Relaxed structures: P42/mnm MgF2(100) on P21/c La2SiO5(010)

9 cells of MgF2(100) on 2 of La2SiO5(010), with [01-3] along [101]; the film is strained by +3.7% and −4.8% in the plane and +0.5% along its normal. The learned potential PET-MAD placed the film on the substrate, for up to three pairs of terminations. DFT then relaxed up to 6 Å on each side of the interface, with the rest of the substrate held and the rest of the film rigid, and the same atoms of each slab alone.

The interface (144 F, 40 La, 72 Mg, 100 O and 20 Si atoms), relaxed in r2SCAN+rVV10:
376
Lattice="4.0497 8.7938 0 -9.9737 8.7938 0 0 0 51.2" pbc="T T F"
O -0.28 3.738 6.594
O -3.242 12.532 6.594
O -0.182 1.078 7.381
O -5.985 7.808 7.39
O 1.026 7.808 7.39
La -8.114 8.633 7.438
La -1.102 8.633 7.438
O -3.144 9.872 7.381
La -6.093 5.48 7.641
La 0.918 5.48 7.641
Si -0.38 2.646 7.748
Si -3.342 11.44 7.748
O -1.247 6.298 7.826
O -4.209 15.091 7.826
O -3.746 5.423 8.178
O -6.708 14.217 8.178
O -1.72 2.623 8.747
O -4.682 11.416 8.747
O 0.806 3.132 8.806
O -2.156 11.926 8.806
Si -2.457 6.111 8.896
Si -5.419 14.904 8.896
La -4.815 8.936 9.073
La 2.197 8.936 9.073
O -7.178 9.734 9.194
O -0.166 9.734 9.194
O -2.663 7.703 9.308
O -5.625 16.497 9.308
La -6.877 12.186 9.587
La 0.134 12.186 9.587
O -2.104 5.214 10.196
O -5.683 5.254 10.232
O 1.329 5.254 10.232
O -5.066 14.008 10.196
La -0.475 3.397 10.953
La -3.437 12.191 10.953
O -0.666 0.999 11.115
O -6.064 7.767 11.09
O 0.948 7.767 11.09
La -8.399 8.869 11.138
La -1.387 8.869 11.138
O -3.628 9.793 11.115
Si -5.89 6.204 11.511
Si 1.122 6.204 11.511
O -8.256 11.365 11.566
O -1.245 11.365 11.566
O -2.82 3.191 11.83
O -5.782 11.985 11.83
O -0.131 5.59 12.37
O -3.093 14.383 12.37
O -4.664 6.219 12.62
O 2.348 6.219 12.62
Si -7.059 11.42 12.674
Si -0.047 11.42 12.674
O -2.302 7.8 13.038
La -4.567 8.693 13.024
La 2.444 8.693 13.024
O -5.264 16.594 13.038
O -6.862 9.844 13.083
O 0.149 9.844 13.083
La -2.466 5.372 13.244
La -5.428 14.166 13.244
O -7.297 12.375 13.945
O -0.286 12.375 13.945
O -0.829 3.582 13.984
O -3.792 12.375 13.984
La -5.972 5.372 14.685
La 1.04 5.372 14.685
O -0.394 1.05 14.846
O -3.356 9.844 14.846
O -5.808 7.8 14.891
O 1.203 7.8 14.891
La -8.073 8.693 14.905
La -1.061 8.693 14.905
Si -0.591 2.627 15.255
O -1.158 6.219 15.309
Si -3.553 11.42 15.255
O -4.12 15.012 15.309
O -3.636 5.59 15.559
O -6.598 14.383 15.559
O 0.674 3.204 16.121
O -2.288 11.998 16.121
O -1.804 2.575 16.37
Si -2.371 6.167 16.424
O -4.766 11.369 16.37
Si -5.333 14.961 16.424
O -2.568 7.744 16.833
La -4.862 8.895 16.775
La 2.149 8.895 16.775
O -7.127 9.788 16.788
O -0.116 9.788 16.788
O -5.53 16.538 16.833
La -6.964 12.216 16.994
La 0.048 12.216 16.994
O -5.638 5.212 17.735
O -2.132 5.212 17.696
O 1.373 5.212 17.735
O -5.094 14.006 17.696
La -0.496 3.422 18.436
La -3.458 12.216 18.436
O -0.659 0.994 18.642
O -6.073 7.744 18.597
O 0.938 7.744 18.597
O -3.622 9.788 18.642
La -8.368 8.895 18.656
La -1.357 8.895 18.656
Si -5.877 6.167 19.006
Si 1.135 6.167 19.006
O -8.272 11.369 19.06
O -1.26 11.369 19.06
O -2.831 3.204 19.31
O -5.793 11.998 19.31
O -0.149 5.604 19.847
O -3.106 14.392 19.855
O -4.687 6.222 20.132
O 2.34 6.209 20.114
Si -7.046 11.389 20.168
Si -0.036 11.404 20.172
O -2.341 7.788 20.522
La -4.575 8.717 20.539
La 2.465 8.703 20.533
O -6.88 9.831 20.622
O 0.15 9.837 20.586
O -5.246 16.571 20.592
La -2.497 5.385 20.738
La -5.444 14.18 20.762
O -0.87 3.58 21.446
O -7.229 12.357 21.444
O -0.227 12.379 21.444
O -3.807 12.4 21.492
La -6.054 5.391 22.112
La 0.95 5.383 22.075
O -0.338 1.084 22.324
O -3.291 9.892 22.338
O 1.207 7.79 22.413
O -5.804 7.802 22.468
La -1.117 8.666 22.488
La -8.127 8.625 22.638
Si -0.532 2.669 22.743
Si -3.472 11.478 22.783
O -1.24 6.172 22.857
O -6.72 14.408 22.977
O -3.756 5.647 23.101
O -4.21 14.919 23.075
O 0.794 3.315 23.423
O -2.167 12.147 23.496
O -1.722 2.548 23.849
O -4.687 11.316 23.85
Si -2.464 6.216 23.971
O -0.016 9.88 24.046
La -6.88 12.047 23.987
Si -5.575 14.998 24.015
La 0.149 12.108 24.124
La -4.776 8.919 24.247
La 2.126 8.945 24.173
O -2.62 7.796 24.328
O -6.92 9.765 24.315
O -5.765 16.582 24.285
O -2.306 5.248 25.235
O -5.808 14.081 25.337
F -7.563 7.001 26.136
F 1.772 7.073 26.082
F -8.108 12.706 26.121
F -3.406 12.768 26.246
F 1.327 9.735 26.449
F -3.75 9.838 26.421
F -3.776 3.61 26.65
F -4.081 6.992 26.596
F -8.696 9.9 26.638
Mg -7.13 14.298 26.733
Mg -2.883 5.423 27.074
Mg -7.653 8.461 27.322
Mg -3.208 14.309 27.303
Mg -2.977 8.348 27.368
Mg -3.048 11.353 27.406
Mg -7.866 11.377 27.471
Mg -2.509 2.469 27.573
Mg 1.833 8.255 27.6
F -1.813 6.941 28.02
F -1.585 4.047 28.103
F -6.593 9.942 28.107
F -1.917 9.887 28.146
F -6.731 12.834 28.147
F 3.077 6.893 28.184
F -6.495 7.038 28.334
F -2.172 12.862 28.347
F 2.695 9.844 28.403
F 0.599 5.582 28.736
F -4.639 14.329 28.693
F -4.015 5.506 28.799
F 0.359 8.447 28.783
F -4.431 11.389 28.778
F 0.823 2.635 28.863
F -8.887 8.459 28.858
F -4.213 8.497 28.866
F 0.25 11.328 28.975
Mg -0.231 4.09 29.631
Mg -0.502 6.903 29.6
Mg -5.091 6.951 29.688
Mg -5.324 9.892 29.681
Mg -0.692 9.853 29.744
Mg -5.487 12.826 29.662
Mg -0.823 12.827 29.742
Mg -5.676 15.726 29.717
Mg 0.009 1.103 29.767
F -1.542 8.33 30.548
F -6.389 11.321 30.549
F -1.081 2.562 30.591
F -1.333 5.444 30.562
F -5.928 5.461 30.638
F 3.202 8.35 30.607
F -6.162 8.406 30.608
F -1.72 11.296 30.604
F -6.536 14.227 30.599
F 1.159 3.995 31.11
F -3.725 6.919 31.127
F 0.936 6.925 31.092
F -8.597 9.849 31.141
F 0.734 9.828 31.132
F -3.936 9.861 31.121
F -4.127 12.785 31.096
F -4.323 15.703 31.118
F -3.526 3.984 31.16
Mg -2.461 2.561 32.023
Mg -2.67 5.492 32.023
Mg 2.005 5.492 32.023
Mg -7.552 8.423 32.023
Mg -2.878 8.423 32.023
Mg 1.797 8.423 32.023
Mg -7.761 11.355 32.023
Mg -3.086 11.355 32.023
Mg -3.294 14.286 32.023
F -1.63 4.059 32.933
F -6.513 6.99 32.933
F -1.839 6.99 32.933
F 2.836 6.99 32.933
F -6.721 9.921 32.933
F -2.047 9.921 32.933
F 2.627 9.921 32.933
F -6.93 12.853 32.933
F -2.255 12.853 32.933
F 0.81 2.597 33.416
F -4.072 5.528 33.416
F 0.602 5.528 33.416
F -8.955 8.46 33.416
F -4.281 8.46 33.416
F 0.394 8.46 33.416
F -4.489 11.391 33.416
F 0.185 11.391 33.416
F -4.697 14.322 33.416
Mg -0.02 1.098 34.327
Mg -0.228 4.03 34.327
Mg -5.111 6.961 34.327
Mg -0.436 6.961 34.327
Mg -5.319 9.892 34.327
Mg -0.645 9.892 34.327
Mg -5.527 12.824 34.327
Mg -0.853 12.823 34.327
Mg -5.736 15.755 34.327
F -1.058 2.53 35.239
F -5.941 5.462 35.239
F -1.266 5.462 35.239
F -6.149 8.393 35.239
F -1.474 8.393 35.239
F 3.2 8.393 35.239
F -6.357 11.324 35.239
F -1.683 11.324 35.239
F -6.566 14.256 35.239
F -3.499 3.993 35.719
F 1.175 3.993 35.719
F -3.707 6.924 35.719
F 0.967 6.924 35.719
F -8.59 9.855 35.719
F -3.916 9.855 35.719
F 0.759 9.855 35.719
F -4.124 12.787 35.719
F -4.332 15.718 35.719
Mg -2.461 2.561 36.632
Mg -2.67 5.492 36.632
Mg 2.005 5.492 36.632
Mg -7.552 8.423 36.632
Mg -2.878 8.423 36.632
Mg 1.797 8.423 36.632
Mg -7.761 11.355 36.632
Mg -3.086 11.355 36.632
Mg -3.294 14.286 36.632
F -1.63 4.059 37.542
F -6.513 6.99 37.542
F -1.839 6.99 37.542
F 2.836 6.99 37.542
F -6.721 9.921 37.542
F -2.047 9.921 37.542
F 2.627 9.921 37.542
F -6.93 12.853 37.542
F -2.255 12.853 37.542
F 0.81 2.597 38.025
F -4.072 5.528 38.025
F 0.602 5.528 38.025
F -8.955 8.46 38.025
F -4.281 8.46 38.025
F 0.394 8.46 38.025
F -4.489 11.391 38.025
F 0.185 11.391 38.025
F -4.697 14.322 38.025
Mg -0.02 1.098 38.935
Mg -0.228 4.03 38.935
Mg -5.111 6.961 38.935
Mg -0.436 6.961 38.935
Mg -5.319 9.892 38.935
Mg -0.645 9.892 38.935
Mg -5.527 12.824 38.935
Mg -0.853 12.823 38.935
Mg -5.736 15.755 38.935
F -1.069 2.524 39.842
F -5.952 5.456 39.842
F -1.277 5.456 39.842
F -6.16 8.387 39.842
F -1.485 8.387 39.842
F 3.189 8.387 39.842
F -6.368 11.318 39.842
F -1.694 11.318 39.842
F -6.576 14.25 39.842
F -3.516 3.987 40.357
F 1.158 3.987 40.357
F -3.725 6.918 40.357
F 0.95 6.918 40.357
F -8.607 9.849 40.357
F -3.933 9.849 40.357
F 0.742 9.849 40.357
F -4.141 12.78 40.357
F -4.349 15.712 40.357
Mg -2.457 2.563 41.253
Mg -2.665 5.494 41.253
Mg 2.009 5.494 41.253
Mg -7.548 8.425 41.253
Mg -2.874 8.425 41.253
Mg 1.801 8.425 41.253
Mg -7.756 11.357 41.253
Mg -3.082 11.357 41.253
Mg -3.29 14.288 41.253
F -1.585 4.071 42.133
F -6.467 7.003 42.133
F -1.793 7.003 42.133
F 2.882 7.003 42.133
F -6.676 9.934 42.133
F -2.001 9.934 42.133
F 2.673 9.934 42.133
F -6.884 12.865 42.133
F -2.209 12.865 42.133
F 0.919 2.592 42.744
F -3.963 5.523 42.744
F 0.711 5.523 42.744
F -8.846 8.454 42.744
F -4.172 8.454 42.744
F 0.503 8.454 42.744
F -4.38 11.386 42.744
F 0.295 11.386 42.744
F -4.588 14.317 42.744
Mg -0.069 1.073 43.584
Mg -0.277 4.004 43.584
Mg -5.16 6.935 43.584
Mg -0.485 6.935 43.584
Mg -5.368 9.867 43.584
Mg -0.693 9.867 43.584
Mg -5.576 12.798 43.584
Mg -0.902 12.798 43.584
Mg -5.784 15.729 43.584
F -0.778 2.5 44.593
F -5.661 5.431 44.593
F -0.987 5.431 44.593
F -5.869 8.363 44.593
F -1.195 8.363 44.593
F 3.479 8.363 44.593
F -6.078 11.294 44.593
F -1.403 11.294 44.593
F -6.286 14.225 44.593

The strained slab of P42/mnm MgF2(100) alone (144 F and 72 Mg atoms), relaxed in r2SCAN+rVV10:
216
Lattice="4.0497 8.7938 0 -9.9737 8.7938 0 0 0 32" pbc="T T F"
F -3.242 3.987 6.904
F 1.43 3.987 6.905
F -3.452 6.918 6.905
F 1.223 6.918 6.905
F -8.335 9.849 6.905
F -3.66 9.849 6.905
F 1.015 9.849 6.905
F -3.869 12.781 6.905
F -4.077 15.712 6.905
Mg -2.518 2.56 7.892
Mg -2.726 5.492 7.892
Mg 1.948 5.492 7.892
Mg -7.609 8.423 7.892
Mg -2.935 8.423 7.892
Mg 1.74 8.423 7.892
Mg -7.818 11.354 7.892
Mg -3.143 11.354 7.892
Mg -3.352 14.286 7.892
F -1.528 4.077 8.732
F -6.411 7.008 8.731
F -1.737 7.008 8.731
F 2.938 7.008 8.731
F -6.619 9.939 8.731
F -1.945 9.939 8.731
F 2.73 9.939 8.731
F -6.828 12.871 8.731
F -2.153 12.871 8.731
F 0.852 2.624 9.346
F -4.031 5.555 9.346
F 0.643 5.555 9.346
F -8.914 8.487 9.346
F -4.24 8.487 9.346
F 0.435 8.487 9.346
F -4.448 11.418 9.346
F 0.227 11.418 9.345
F -4.656 14.349 9.346
Mg -0.023 1.114 10.219
Mg -0.231 4.046 10.219
Mg -5.114 6.977 10.218
Mg -0.439 6.977 10.219
Mg -5.322 9.908 10.219
Mg -0.647 9.908 10.218
Mg -5.53 12.839 10.219
Mg -0.856 12.84 10.219
Mg -5.738 15.771 10.219
F -1.086 2.539 11.116
F -5.969 5.47 11.116
F -1.294 5.471 11.116
F -6.177 8.402 11.115
F -1.502 8.402 11.116
F 3.172 8.402 11.116
F -6.386 11.333 11.115
F -1.711 11.333 11.115
F -6.594 14.264 11.115
F -3.523 4.01 11.643
F 1.152 4.01 11.643
F -3.731 6.941 11.644
F 0.943 6.941 11.643
F -8.614 9.872 11.643
F -3.939 9.872 11.644
F 0.735 9.872 11.643
F -4.148 12.803 11.644
F -4.356 15.735 11.644
Mg -2.471 2.583 12.545
Mg -2.679 5.514 12.545
Mg 1.996 5.514 12.545
Mg -7.562 8.445 12.545
Mg -2.887 8.445 12.545
Mg 1.787 8.445 12.545
Mg -7.77 11.377 12.545
Mg -3.095 11.377 12.545
Mg -3.304 14.308 12.545
F -1.64 4.081 13.455
F -6.522 7.012 13.455
F -1.848 7.012 13.455
F 2.826 7.012 13.455
F -6.731 9.944 13.455
F -2.056 9.944 13.455
F 2.618 9.944 13.455
F -6.939 12.875 13.455
F -2.264 12.875 13.455
F 0.801 2.619 13.938
F -4.082 5.551 13.938
F 0.593 5.551 13.938
F -8.965 8.482 13.938
F -4.29 8.482 13.938
F 0.384 8.482 13.938
F -4.498 11.413 13.938
F 0.176 11.413 13.938
F -4.707 14.345 13.938
Mg -0.029 1.121 14.848
Mg -0.237 4.052 14.848
Mg -5.12 6.983 14.848
Mg -0.446 6.983 14.848
Mg -5.328 9.914 14.848
Mg -0.654 9.914 14.848
Mg -5.537 12.846 14.848
Mg -0.862 12.846 14.848
Mg -5.745 15.777 14.848
F -1.067 2.553 15.761
F -5.95 5.484 15.761
F -1.276 5.484 15.761
F -6.158 8.415 15.761
F -1.484 8.415 15.761
F 3.191 8.415 15.761
F -6.367 11.346 15.761
F -1.692 11.346 15.761
F -6.575 14.278 15.761
F -3.509 4.015 16.241
F 1.166 4.015 16.241
F -3.717 6.946 16.241
F 0.958 6.946 16.241
F -8.599 9.877 16.241
F -3.925 9.878 16.241
F 0.75 9.877 16.241
F -4.133 12.809 16.241
F -4.341 15.74 16.241
Mg -2.471 2.583 17.153
Mg -2.679 5.514 17.153
Mg 1.996 5.514 17.153
Mg -7.562 8.445 17.153
Mg -2.887 8.445 17.153
Mg 1.787 8.445 17.153
Mg -7.77 11.377 17.153
Mg -3.095 11.377 17.153
Mg -3.304 14.308 17.153
F -1.64 4.081 18.064
F -6.522 7.012 18.064
F -1.848 7.012 18.064
F 2.826 7.012 18.064
F -6.731 9.944 18.064
F -2.056 9.944 18.064
F 2.618 9.944 18.064
F -6.939 12.875 18.064
F -2.264 12.875 18.064
F 0.801 2.619 18.547
F -4.082 5.551 18.547
F 0.593 5.551 18.547
F -8.965 8.482 18.547
F -4.29 8.482 18.547
F 0.384 8.482 18.547
F -4.498 11.413 18.547
F 0.176 11.413 18.547
F -4.707 14.345 18.547
Mg -0.029 1.121 19.457
Mg -0.237 4.052 19.457
Mg -5.12 6.983 19.457
Mg -0.446 6.983 19.457
Mg -5.328 9.914 19.457
Mg -0.654 9.914 19.457
Mg -5.537 12.846 19.457
Mg -0.862 12.846 19.457
Mg -5.745 15.777 19.457
F -1.078 2.547 20.363
F -5.961 5.478 20.363
F -1.286 5.478 20.363
F -6.169 8.409 20.363
F -1.495 8.409 20.363
F 3.18 8.409 20.363
F -6.377 11.34 20.363
F -1.703 11.34 20.363
F -6.586 14.272 20.363
F -3.526 4.009 20.879
F 1.149 4.009 20.879
F -3.734 6.94 20.879
F 0.94 6.94 20.879
F -8.617 9.871 20.879
F -3.942 9.871 20.879
F 0.732 9.871 20.879
F -4.151 12.803 20.879
F -4.359 15.734 20.879
Mg -2.467 2.585 21.775
Mg -2.675 5.516 21.775
Mg 2 5.516 21.775
Mg -7.557 8.448 21.775
Mg -2.883 8.448 21.775
Mg 1.791 8.448 21.775
Mg -7.766 11.379 21.775
Mg -3.091 11.379 21.775
Mg -3.3 14.31 21.775
F -1.594 4.093 22.655
F -6.477 7.025 22.655
F -1.802 7.025 22.655
F 2.872 7.025 22.655
F -6.685 9.956 22.655
F -2.01 9.956 22.655
F 2.664 9.956 22.655
F -6.893 12.887 22.655
F -2.219 12.887 22.655
F 0.91 2.614 23.265
F -3.973 5.545 23.265
F 0.702 5.545 23.265
F -8.855 8.476 23.265
F -4.181 8.476 23.265
F 0.494 8.476 23.265
F -4.389 11.408 23.265
F 0.285 11.408 23.265
F -4.598 14.339 23.265
Mg -0.078 1.095 24.106
Mg -0.286 4.026 24.106
Mg -5.169 6.958 24.106
Mg -0.495 6.958 24.106
Mg -5.377 9.889 24.106
Mg -0.703 9.889 24.106
Mg -5.585 12.82 24.106
Mg -0.911 12.82 24.106
Mg -5.794 15.752 24.106
F -0.788 2.522 25.115
F -5.67 5.454 25.115
F -0.996 5.454 25.115
F -5.879 8.385 25.115
F -1.204 8.385 25.115
F 3.47 8.385 25.115
F -6.087 11.316 25.115
F -1.412 11.316 25.115
F -6.295 14.248 25.115
